Relaxed structures from a DFT study of Al on Ga's site at the threading screw (c-type) dislocation in GaN (P63mc)

They can include metastable forms and reference structures, such as a clean host or a free molecule. Learned potentials proposed many of the starting structures, and made any amorphous part.

Carriers that the clean core traps (336 Ga and 336 N atoms, charge -1, net moment 1 μB), relaxed in r2SCAN:
672
Lattice="17.5781 -19.2567 2.5678 20.6375 19.2567 -2.5087 0 0 10.3674" pbc="T T T"
N 15.393 13.295 -1.388
N 16.97 10.534 -1.336
N 23.315 10.562 -1.302
N 24.901 13.325 -1.29
N 20.141 10.552 -1.241
N 18.556 13.311 -1.186
N 21.729 13.322 -1.158
N 23.304 16.09 -0.988
Ga 13.748 8.707 -0.913
Ga 26.523 8.72 -0.888
N 20.135 16.08 -0.945
Ga 15.35 11.455 -0.796
Ga 15.34 5.955 -0.655
Ga 24.917 5.984 -0.68
Ga 16.941 8.705 -0.68
Ga 23.329 8.726 -0.667
Ga 24.929 11.471 -0.731
Ga 20.135 8.718 -0.596
Ga 18.539 11.46 -0.615
Ga 21.734 11.469 -0.595
Ga 16.943 14.209 -0.569
Ga 18.537 5.966 -0.507
Ga 21.729 5.977 -0.512
Ga 20.134 14.211 -0.457
Ga 23.327 14.219 -0.507
Ga 16.946 3.216 -0.325
Ga 20.134 3.226 -0.278
Ga 23.316 3.238 -0.348
N 4.255 3.243 -0.249
Ga 18.536 16.957 -0.239
Ga 21.716 16.963 -0.222
Ga 12.195 0.463 0.023
Ga 15.376 0.468 -0.007
Ga 18.554 0.471 0.004
Ga 21.716 0.481 0.01
Ga 24.854 0.497 -0.017
N 32.794 3.189 0.01
N 7.498 3.234 0.06
N 9.265 0.389 0.235
Ga 2.638 2.289 0.233
Ga 23.376 -2.265 0.376
Ga 5.832 2.288 0.355
Ga 34.454 2.258 0.385
N 28.275 -3.146 0.497
Ga 13.821 -2.285 0.482
N 31.222 5.95 0.475
N 9.052 5.955 0.505
Ga 26.565 -2.237 0.61
Ga 31.215 2.191 0.66
N 29.55 3.181 0.654
N 10.619 8.71 0.699
N 29.657 8.725 0.735
Ga 24.977 -5.014 0.783
N 8.95 -3.15 0.778
N 10.738 3.219 0.81
Ga 32.861 4.994 0.848
N 7.433 -5.931 0.921
Ga 12.242 -5.029 0.909
Ga 10.634 -2.246 0.94
Ga 9.051 2.388 0.874
Ga 7.395 5.036 0.874
N 28.06 5.963 0.928
N 12.219 5.951 0.975
N 13.79 8.704 1.043
Ga 10.649 -7.779 1.142
Ga 26.57 -7.77 1.082
N 26.486 8.73 1.068
Ga 28.159 -4.976 1.19
N 31.431 -3.185 1.153
Ga 8.986 7.786 1.152
N 15.393 11.442 1.158
N 24.902 11.495 1.225
N 5.82 -3.168 1.318
N 26.439 3.23 1.334
Ga 29.7 4.992 1.31
N 15.366 5.926 1.302
N 24.882 5.976 1.275
N 16.962 8.69 1.274
N 23.307 8.729 1.287
N 18.554 11.467 1.338
Ga 9.065 -4.99 1.364
N 13.794 3.141 1.441
Ga 10.582 5.029 1.393
N 18.544 5.937 1.448
N 21.718 5.954 1.442
N 20.134 8.711 1.358
N 21.725 11.483 1.359
N 16.98 14.227 1.386
N 23.314 14.252 1.448
Ga 7.48 -7.778 1.499
Ga 29.74 -7.777 1.45
N 34.549 -3.176 1.523
Ga 12.161 7.794 1.54
Ga 28.115 7.793 1.544
N 20.142 14.237 1.497
Ga 29.819 -2.186 1.565
N 27.811 0.463 1.627
N 16.961 3.17 1.632
N 23.302 3.194 1.607
Ga 13.753 10.546 1.649
Ga 31.343 -5.035 1.69
N 7.168 -0.374 1.665
N 20.135 3.184 1.677
Ga 26.524 10.56 1.717
N 18.555 16.994 1.716
N 21.722 17.002 1.733
Ga 5.88 -5.036 1.786
N 4.178 -0.392 1.808
Ga 28.044 2.286 1.849
Ga 26.509 5.076 1.814
Ga 15.343 7.789 1.842
Ga 24.923 7.818 1.848
Ga 15.37 13.261 1.845
Ga 7.401 -2.256 1.891
N 1.05 -0.411 1.855
N 33.014 -0.374 1.858
N 36.125 -0.414 1.92
N 15.401 0.397 1.949
N 24.868 0.416 1.941
Ga 13.747 5.032 1.871
Ga 16.95 10.531 1.895
Ga 23.332 10.562 1.928
Ga 24.932 13.315 1.938
N 29.98 -0.332 2.036
N 12.245 0.293 1.978
N 18.564 0.421 1.96
N 21.725 0.429 1.966
Ga 18.541 7.794 1.999
Ga 21.734 7.808 2.001
Ga 20.139 10.55 1.99
Ga 18.543 13.291 2.044
Ga 12.226 2.222 2.057
Ga 16.944 5.046 2.099
Ga 23.328 5.064 2.08
Ga 21.736 13.303 2.071
Ga 4.257 -2.281 2.19
Ga 32.937 -2.282 2.152
N 2.631 2.353 2.189
Ga 20.138 5.054 2.162
Ga 23.328 16.056 2.239
N 15.402 -16.031 2.307
N 18.618 -16.021 2.252
N 17.005 -2.338 2.278
N 20.19 -2.328 2.259
N 23.384 -2.328 2.335
Ga 8.808 0.345 2.309
Ga 15.374 2.29 2.319
Ga 24.915 2.316 2.262
N 5.812 2.381 2.304
N 34.473 2.35 2.345
Ga 20.132 16.043 2.283
N 13.831 -2.362 2.434
Ga 18.552 2.302 2.396
Ga 21.735 2.31 2.391
N 17.004 -13.291 2.504
N 20.215 -13.284 2.512
N 18.605 -5.075 2.485
N 21.801 -5.068 2.533
N 18.608 -10.551 2.607
N 17.006 -7.817 2.631
N 20.208 -7.81 2.617
N 15.413 -5.084 2.585
N 26.604 -2.342 2.586
Ga 2.618 0.463 2.592
Ga 5.725 0.475 2.586
N 31.273 2.431 2.638
N 13.786 -13.302 2.655
N 23.427 -13.286 2.693
N 15.4 -10.559 2.685
N 21.815 -10.546 2.685
N 24.997 -5.057 2.738
Ga 16.991 -0.454 2.7
Ga 20.155 -0.446 2.701
Ga 23.316 -0.434 2.722
Ga 26.49 -0.414 2.724
Ga 34.557 0.448 2.693
Ga 31.532 0.547 2.718
Ga 37.689 0.455 2.67
Ga 17.02 -16.974 2.802
N 13.809 -7.822 2.796
N 23.409 -7.803 2.757
Ga 13.839 -0.46 2.754
N 8.966 2.271 2.83
N 7.425 5.063 2.828
N 32.859 5.089 2.803
N 12.196 -10.548 2.91
N 25.015 -10.548 2.918
N 12.23 -5.094 2.861
N 10.678 -2.423 2.9
N 26.598 -7.798 3.038
Ga 18.606 -3.204 2.977
Ga 21.787 -3.193 3.011
Ga 4.209 3.215 2.977
Ga 15.416 -14.232 3.126
Ga 18.609 -14.221 3.061
Ga 21.796 -14.218 3.148
N 10.609 -7.777 3.099
N 28.187 -5.067 3.146
Ga 15.437 -3.214 3.067
Ga 10.716 -0.537 3.11
N 9.032 7.772 3.11
Ga 17.015 -11.475 3.238
Ga 20.202 -11.466 3.241
Ga 17.022 -5.965 3.204
Ga 20.202 -5.954 3.182
Ga 24.979 -3.168 3.18
Ga 32.896 3.21 3.226
Ga 15.427 -8.728 3.342
Ga 18.611 -8.715 3.258
Ga 21.795 -8.706 3.324
Ga 23.384 -5.943 3.311
N 9.011 -4.995 3.325
Ga 7.381 3.183 3.273
N 29.639 5.026 3.269
Ga 13.823 -11.483 3.388
Ga 23.385 -11.464 3.404
N 29.784 -7.791 3.407
Ga 13.85 -5.981 3.384
Ga 12.3 -3.245 3.365
N 10.627 4.975 3.355
Ga 24.973 -8.707 3.54
N 7.435 -7.758 3.456
N 29.891 -2.538 3.497
N 12.203 7.758 3.498
N 28.07 7.789 3.502
Ga 12.236 -8.717 3.571
Ga 26.549 -5.948 3.606
N 31.421 -5.091 3.639
N 13.789 10.535 3.606
Ga 10.646 -11.487 3.68
Ga 10.655 -5.942 3.727
N 5.849 -4.983 3.745
Ga 28.158 -3.23 3.703
Ga 8.981 5.932 3.729
Ga 31.29 5.934 3.698
N 26.49 10.561 3.672
N 27.967 2.272 3.801
N 13.793 4.99 3.829
N 26.457 5.053 3.77
N 15.374 7.769 3.798
N 24.893 7.807 3.802
N 16.966 10.538 3.849
N 15.381 13.305 3.797
Ga 9.064 -8.705 3.902
Ga 28.149 -8.704 3.872
N 7.433 -2.173 3.85
Ga 29.653 3.187 3.857
Ga 10.573 8.709 3.926
N 20.139 10.554 3.943
N 23.313 10.564 3.882
N 24.9 13.326 3.894
Ga 29.743 -5.952 4.034
Ga 9.081 -3.17 3.983
Ga 29.753 -0.672 3.977
N 12.24 2.179 4.002
Ga 10.566 3.143 4.003
N 23.3 5.043 4.034
N 18.55 7.782 3.952
N 21.722 7.797 3.955
Ga 29.703 8.709 3.962
N 18.55 13.315 3.998
N 21.726 13.324 4.026
Ga 7.48 -5.937 4.148
N 32.983 -2.262 4.102
N 4.261 -2.233 4.146
N 16.962 5.015 4.054
N 20.134 5.03 4.115
N 24.867 2.286 4.217
Ga 12.153 5.939 4.202
Ga 28.113 5.957 4.156
N 20.124 16.084 4.239
N 23.299 16.091 4.196
N 15.377 2.249 4.273
N 21.718 2.277 4.345
Ga 13.748 8.708 4.27
Ga 26.524 8.72 4.296
Ga 31.378 -3.298 4.398
N 18.55 2.266 4.351
Ga 15.345 11.46 4.388
Ga 5.9 -3.179 4.543
N 2.657 0.503 4.544
N 5.856 0.537 4.519
Ga 15.341 5.955 4.528
Ga 24.92 5.986 4.506
Ga 16.94 8.708 4.503
Ga 23.328 8.727 4.518
Ga 24.928 11.472 4.453
N 34.523 0.485 4.647
N 37.692 0.494 4.623
Ga 26.505 3.252 4.555
Ga 20.134 8.719 4.588
Ga 18.536 11.463 4.568
Ga 21.732 11.47 4.589
Ga 16.936 14.213 4.614
Ga 34.521 -3.223 4.745
N 13.771 -0.51 4.71
N 16.967 -0.492 4.655
N 20.144 -0.483 4.655
N 23.297 -0.481 4.676
N 26.397 -0.474 4.692
N 31.346 0.442 4.679
Ga 13.74 3.204 4.664
Ga 18.538 5.966 4.677
Ga 21.73 5.978 4.671
Ga 20.13 14.213 4.727
Ga 23.325 14.22 4.677
N 17.024 -16.914 4.76
Ga 23.322 3.241 4.833
N 18.591 -3.229 4.932
Ga 7.51 -0.405 4.904
Ga 28.036 0.488 4.869
N 4.256 3.244 4.935
Ga 16.948 3.216 4.859
Ga 20.138 3.226 4.905
Ga 18.521 16.957 4.947
N 18.612 -14.172 5.015
N 15.387 -3.235 5.023
N 21.794 -3.224 4.969
Ga 4.266 -0.45 5.042
Ga 21.709 16.964 4.962
N 15.415 -14.175 5.081
N 21.807 -14.164 5.102
N 20.207 -5.965 5.137
N 25.006 -3.217 5.142
Ga 1.069 -0.462 5.086
Ga 32.911 -0.496 5.097
N 10.465 -0.407 5.09
N 17.009 -11.441 5.192
N 20.211 -11.436 5.195
N 18.609 -8.704 5.211
N 17.002 -5.969 5.158
Ga 36.104 -0.474 5.153
Ga 12.195 0.463 5.207
Ga 15.378 0.468 5.178
Ga 18.558 0.472 5.189
Ga 21.727 0.483 5.195
Ga 24.874 0.516 5.158
N 7.499 3.234 5.244
N 32.828 3.217 5.187
N 13.808 -11.441 5.342
N 15.404 -8.707 5.296
N 21.814 -8.703 5.279
N 13.794 -5.967 5.341
N 23.415 -5.962 5.268
N 12.165 -3.21 5.329
N 23.413 -11.445 5.359
N 9.265 0.389 5.42
Ga 2.64 2.29 5.417
Ga 15.433 -16.054 5.533
Ga 18.613 -16.047 5.48
N 12.199 -8.707 5.527
N 25.016 -8.713 5.497
Ga 17.002 -2.285 5.507
Ga 20.188 -2.279 5.488
Ga 5.833 2.288 5.539
N 10.608 -11.469 5.638
N 26.618 -5.951 5.568
Ga 23.376 -2.262 5.562
Ga 34.468 2.263 5.567
Ga 17.017 -13.301 5.733
Ga 20.199 -13.293 5.741
N 10.591 -5.94 5.687
Ga 18.607 -5.036 5.714
N 28.243 -3.165 5.669
Ga 13.822 -2.285 5.666
N 9.053 5.956 5.689
N 31.233 5.957 5.658
Ga 18.609 -10.544 5.838
N 28.198 -8.72 5.83
Ga 20.203 -7.786 5.848
Ga 15.423 -5.041 5.815
Ga 21.794 -5.027 5.762
Ga 26.558 -2.233 5.783
Ga 31.268 2.216 5.813
N 29.595 3.197 5.815
Ga 13.837 -13.301 5.881
Ga 23.38 -13.297 5.919
Ga 15.424 -10.549 5.915
Ga 21.795 -10.539 5.915
N 9.021 -8.705 5.858
Ga 17.017 -7.793 5.861
N 10.62 8.712 5.883
N 29.657 8.724 5.919
Ga 13.831 -7.797 6.026
Ga 23.39 -7.781 5.986
N 29.789 -5.945 5.994
Ga 24.977 -5.009 5.968
N 8.949 -3.15 5.962
N 10.739 3.219 5.995
Ga 32.873 5.006 6.036
Ga 12.237 -10.553 6.137
Ga 24.98 -10.546 6.147
N 7.432 -5.93 6.105
Ga 12.242 -5.028 6.093
Ga 10.634 -2.246 6.123
Ga 9.052 2.388 6.059
Ga 7.396 5.037 6.058
N 28.07 5.954 6.113
N 12.22 5.951 6.159
N 13.791 8.704 6.226
Ga 10.65 -7.778 6.325
Ga 26.568 -7.772 6.267
N 31.381 -3.16 6.334
Ga 8.987 7.787 6.336
N 26.488 8.726 6.251
N 15.392 11.445 6.341
Ga 28.148 -4.981 6.374
N 24.903 11.493 6.408
Ga 9.064 -4.99 6.548
N 5.818 -3.167 6.502
N 26.486 3.173 6.51
Ga 29.716 4.993 6.493
N 15.368 5.925 6.485
N 24.899 5.955 6.46
N 16.962 8.691 6.457
N 20.137 8.708 6.542
N 23.313 8.721 6.472
N 18.555 11.466 6.522
N 21.728 11.48 6.542
Ga 29.738 -7.776 6.632
N 13.796 3.141 6.625
Ga 10.582 5.03 6.577
N 18.547 5.936 6.631
N 21.725 5.949 6.626
N 16.983 14.227 6.568
N 23.315 14.251 6.632
Ga 7.479 -7.778 6.683
N 34.526 -3.17 6.703
Ga 29.734 -2.186 6.711
Ga 12.162 7.795 6.723
Ga 28.116 7.788 6.727
N 20.144 14.236 6.68
N 7.166 -0.374 6.849
N 16.965 3.169 6.816
N 23.324 3.183 6.791
Ga 13.755 10.545 6.834
Ga 31.326 -5.024 6.87
N 28.246 0.351 6.86
N 20.144 3.181 6.861
Ga 26.525 10.557 6.9
N 18.561 16.995 6.899
N 21.724 17.001 6.916
Ga 5.88 -5.035 6.97
N 1.036 -0.41 7.04
N 4.172 -0.392 6.992
Ga 28.124 2.283 7.004
Ga 26.528 5.046 6.994
Ga 15.344 7.788 7.026
Ga 24.93 7.806 7.031
Ga 15.371 13.264 7.027
Ga 7.4 -2.255 7.075
N 32.901 -0.381 7.062
N 36.085 -0.413 7.108
N 15.406 0.397 7.133
N 18.577 0.42 7.144
N 24.958 0.413 7.117
Ga 13.748 5.032 7.055
Ga 16.95 10.531 7.079
Ga 23.335 10.557 7.111
Ga 24.933 13.313 7.122
N 29.536 -0.281 7.223
N 12.248 0.293 7.162
N 21.76 0.425 7.151
Ga 12.227 2.222 7.241
Ga 18.542 7.793 7.182
Ga 21.737 7.804 7.185
Ga 20.141 10.547 7.174
Ga 18.546 13.289 7.227
Ga 32.906 -2.293 7.341
Ga 16.946 5.045 7.283
Ga 20.142 5.052 7.346
Ga 23.335 5.056 7.264
Ga 21.737 13.301 7.255
N 18.622 -16.02 7.436
Ga 4.254 -2.281 7.374
N 20.2 -2.327 7.443
N 2.627 2.352 7.373
Ga 23.329 16.055 7.423
N 15.413 -16.027 7.49
N 17.01 -2.337 7.462
N 23.406 -2.325 7.52
Ga 8.807 0.345 7.494
Ga 15.376 2.29 7.503
Ga 24.938 2.309 7.458
N 34.452 2.344 7.527
N 5.81 2.381 7.488
Ga 20.136 16.042 7.467
N 13.833 -2.362 7.618
Ga 18.558 2.301 7.58
Ga 21.747 2.309 7.575
N 17.007 -13.289 7.688
N 20.217 -13.282 7.696
N 18.608 -5.073 7.668
N 21.807 -5.064 7.717
N 13.795 -13.293 7.839
N 18.61 -10.549 7.791
N 17.008 -7.815 7.815
N 20.211 -7.807 7.801
N 15.415 -5.083 7.768
N 26.646 -2.357 7.756
Ga 2.609 0.462 7.775
Ga 5.722 0.474 7.77
N 31.235 2.415 7.809
N 23.429 -13.285 7.877
N 15.404 -10.555 7.869
N 21.817 -10.544 7.869
N 23.412 -7.799 7.94
N 25.007 -5.05 7.923
Ga 13.841 -0.46 7.938
Ga 16.998 -0.453 7.883
Ga 20.174 -0.445 7.884
Ga 23.364 -0.432 7.906
Ga 26.568 -0.437 7.899
Ga 34.494 0.442 7.873
Ga 31.37 0.536 7.858
Ga 37.666 0.453 7.853
Ga 17.025 -16.973 7.987
N 13.81 -7.82 7.979
N 12.23 -5.094 8.045
N 8.966 2.271 8.014
N 7.425 5.063 8.012
N 32.849 5.07 7.993
N 12.199 -10.544 8.094
N 25.018 -10.545 8.103
N 10.679 -2.422 8.083
Ga 18.611 -14.22 8.245
N 26.603 -7.79 8.224
Ga 18.612 -3.202 8.161
Ga 21.801 -3.188 8.196
Ga 4.207 3.214 8.161
Ga 15.421 -14.23 8.31
Ga 21.797 -14.217 8.332
N 10.609 -7.777 8.283
N 28.207 -5.051 8.336
Ga 15.44 -3.213 8.251
Ga 10.717 -0.536 8.292
N 9.033 7.772 8.294
Ga 17.017 -11.473 8.422
Ga 20.204 -11.464 8.425
Ga 18.613 -8.713 8.441
Ga 17.025 -5.964 8.388
Ga 20.207 -5.951 8.366
Ga 25.006 -3.16 8.371
Ga 32.865 3.184 8.415
Ga 15.429 -8.725 8.526
Ga 21.798 -8.704 8.508
Ga 23.391 -5.937 8.495
N 9.012 -4.995 8.509
Ga 12.301 -3.244 8.549
Ga 7.38 3.183 8.456
N 10.627 4.975 8.539
N 29.629 5.017 8.458
Ga 13.827 -11.478 8.572
Ga 23.387 -11.462 8.588
N 7.435 -7.759 8.64
N 29.787 -7.79 8.59
Ga 13.851 -5.98 8.568
Ga 24.977 -8.702 8.724
N 29.943 -2.458 8.67
N 12.203 7.758 8.682
N 28.068 7.789 8.684
Ga 12.237 -8.715 8.754
Ga 26.561 -5.937 8.792
N 31.421 -5.079 8.82
N 13.791 10.534 8.79
Ga 10.649 -11.483 8.864
Ga 10.655 -5.941 8.911
N 5.849 -4.983 8.928
Ga 28.209 -3.215 8.899
N 26.453 5.042 8.948
Ga 8.98 5.932 8.913
Ga 31.283 5.927 8.884
N 26.49 10.56 8.856
N 7.433 -2.173 9.034
N 27.934 2.241 8.957
N 13.792 4.99 9.012
N 15.374 7.768 8.982
N 24.893 7.804 8.984
Ga 9.064 -8.706 9.085
Ga 28.151 -8.703 9.056
Ga 29.606 3.186 9.071
N 18.551 7.781 9.135
N 21.723 7.796 9.138
Ga 10.573 8.71 9.11
Ga 29.702 8.707 9.146
Ga 29.752 -5.955 9.222
Ga 9.081 -3.17 9.166
N 12.239 2.179 9.186
Ga 10.565 3.143 9.187
N 16.961 5.015 9.237
N 23.298 5.039 9.217
Ga 7.48 -5.937 9.332
N 33.003 -2.266 9.287
N 4.262 -2.234 9.33
Ga 29.709 -0.666 9.31
N 20.132 5.029 9.299
Ga 28.104 5.958 9.34
N 24.857 2.274 9.409
Ga 12.152 5.939 9.386
N 15.375 2.248 9.457
N 18.547 2.266 9.534
N 21.712 2.275 9.528
Ga 31.398 -3.29 9.587
Ga 5.901 -3.18 9.726
N 2.657 0.503 9.727
N 5.856 0.537 9.702
Ga 26.495 3.245 9.749
N 16.964 -0.493 9.837
N 20.136 -0.486 9.836
N 26.32 -0.539 9.823
N 31.318 0.402 9.808
N 34.517 0.487 9.819
N 37.69 0.494 9.804
Ga 13.739 3.204 9.847
N 17.014 -16.916 9.944
Ga 34.532 -3.226 9.934
N 13.77 -0.51 9.893
N 23.277 -0.486 9.853
N 18.59 -3.23 10.116
Ga 7.51 -0.405 10.087
Ga 27.929 0.456 10.12
N 18.609 -14.174 10.199
N 15.386 -3.236 10.207
N 21.793 -3.226 10.152
Ga 4.266 -0.45 10.225
N 15.409 -14.182 10.266
N 21.806 -14.164 10.286
N 17.001 -5.971 10.342
N 20.207 -5.966 10.32
N 25.009 -3.226 10.332
Ga 1.068 -0.461 10.268
Ga 32.908 -0.496 10.264
Ga 36.1 -0.472 10.331
N 10.465 -0.407 10.272
N 17.007 -11.444 10.376
N 20.21 -11.437 10.378
N 18.608 -8.705 10.394
N 13.804 -11.449 10.527
N 23.413 -11.445 10.542
N 15.403 -8.71 10.481
N 21.814 -8.704 10.462
N 13.793 -5.969 10.524
N 23.415 -5.965 10.451
N 12.165 -3.21 10.512
Ga 15.418 -16.063 10.717
Ga 18.606 -16.05 10.664
N 12.198 -8.71 10.711
N 25.018 -8.711 10.681
Ga 17.001 -2.286 10.69
Ga 20.187 -2.28 10.67
N 10.606 -11.474 10.822
N 26.625 -5.947 10.751
Ga 17.012 -13.305 10.917
Ga 20.196 -13.295 10.925
N 10.591 -5.941 10.871
Ga 18.606 -5.037 10.898
Ga 21.794 -5.029 10.945
Ga 18.607 -10.546 11.021
N 9.021 -8.707 11.042
N 28.2 -8.72 11.014
Ga 17.016 -7.795 11.045
Ga 20.202 -7.788 11.031
Ga 15.422 -5.042 10.998
Ga 13.828 -13.312 11.066
Ga 23.379 -13.297 11.103
Ga 15.421 -10.554 11.099
Ga 21.794 -10.54 11.098
Ga 13.83 -7.799 11.21
Ga 23.389 -7.782 11.169
N 29.798 -5.945 11.18
Ga 12.235 -10.557 11.321
Ga 24.98 -10.545 11.33
